Relaxed crystal structures

BaLaTi2O5 (P4/mmm), relaxed in r2SCAN:
{"group": "P4/mmm", "cell": {"a": 3.979, "c": 7.685}, "sites": [["Ba", "1a", 0, 0, 0], ["La", "1b", 0, 0, 0.5], ["Ti", "2h", 0.5, 0.5, 0.2623], ["O", "1c", 0.5, 0.5, 0], ["O", "4i", 0, 0.5, 0.2778]]}

Sr2TiVO6 (P4/mmm), relaxed in r2SCAN:
{"group": "P4/mmm", "cell": {"a": 3.863, "c": 7.791}, "sites": [["V", "1a", 0, 0, 0], ["Ti", "1b", 0, 0, 0.5], ["Sr", "2h", 0.5, 0.5, 0.2492], ["O", "2f", 0, 0.5, 0], ["O", "2e", 0, 0.5, 0.5], ["O", "2g", 0, 0, 0.2478]]}

Sr2TiVO6 (Fm-3m), relaxed in r2SCAN:
{"group": "Fm-3m", "cell": {"a": 7.745}, "sites": [["V", "4a", 0, 0, 0], ["Ti", "4b", 0.5, 0.5, 0.5], ["Sr", "8c", 0.25, 0.25, 0.25], ["O", "24e", 0.2474, 0, 0]]}

Ba2TiVO6 (P4/mmm), relaxed in r2SCAN:
{"group": "P4/mmm", "cell": {"a": 3.951, "c": 7.985}, "sites": [["V", "1a", 0, 0, 0], ["Ti", "1b", 0, 0, 0.5], ["Ba", "2h", 0.5, 0.5, 0.2491], ["O", "2f", 0, 0.5, 0], ["O", "2e", 0, 0.5, 0.5], ["O", "2g", 0, 0, 0.248]]}

LaAcTi2O6 (R32), relaxed in r2SCAN:
{"group": "R32", "cell": {"a": 5.679, "c": 13.58}, "sites": [["La", "3a", 0, 0, 0], ["Ac", "3b", 0, 0, 0.5], ["Ti", "6c", 0, 0, 0.2492], ["O", "9d", 0.5654, 0, 0], ["O", "9e", 0.4483, 0, 0.5]]}
